Relaxed crystal structures

Ag2HgGeTeS3 (P1), relaxed in r2SCAN+rVV10:
{"group": "P1", "cell": {"a": 5.795, "b": 6.048, "c": 6.862, "alpha": 65.16, "beta": 65.4, "gamma": 89.78}, "sites": [["Ag", "1a", 0.988, 0.988, 0.976], ["Ag", "1a", 0.5516, 0.2557, 0.5691], ["Hg", "1a", 0.1571, 0.718, 0.4818], ["Ge", "1a", 0.4578, 0.5072, -0.0064], ["Te", "1a", 0.0388, 0.1666, 0.2707], ["S", "1a", 0.5715, 0.633, 0.2107], ["S", "1a", 0.3415, 0.8127, 0.7478], ["S", "1a", 0.7681, 0.3599, 0.7835]]}

AgCdAlTe3 (P-4), relaxed in r2SCAN+rVV10:
{"group": "P-4", "cell": {"a": 6.39, "c": 18.585}, "sites": [["Cd", "1a", 0, 0, 0], ["Cd", "1c", 0.5, 0.5, 0], ["Cd", "2g", 0, 0.5, 0.4933], ["Ag", "2g", 0, 0.5, 0.8318], ["Al", "2g", 0, 0.5, 0.1709], ["Ag", "2e", 0, 0, 0.3282], ["Al", "2f", 0.5, 0.5, 0.3314], ["Te", "4h", 0.2357, 0.2598, 0.09], ["Te", "4h", 0.2522, 0.7317, 0.25], ["Te", "4h", 0.2656, 0.248, 0.4096]]}

Ag2HgSiTeSe3 (P1), relaxed in r2SCAN+rVV10:
{"group": "P1", "cell": {"a": 5.969, "b": 6.209, "c": 7.03, "alpha": 64.97, "beta": 64.52, "gamma": 89.94}, "sites": [["Ag", "1a", 0.988, 0.988, 0.976], ["Ag", "1a", 0.5295, 0.2476, 0.5557], ["Hg", "1a", 0.1116, 0.7191, 0.4617], ["Si", "1a", 0.4275, 0.4984, 0.9875], ["Te", "1a", 0.0205, 0.1712, 0.2616], ["Se", "1a", 0.542, 0.6311, 0.1978], ["Se", "1a", 0.3145, 0.7953, 0.7368], ["Se", "1a", 0.7334, 0.3398, 0.7877]]}
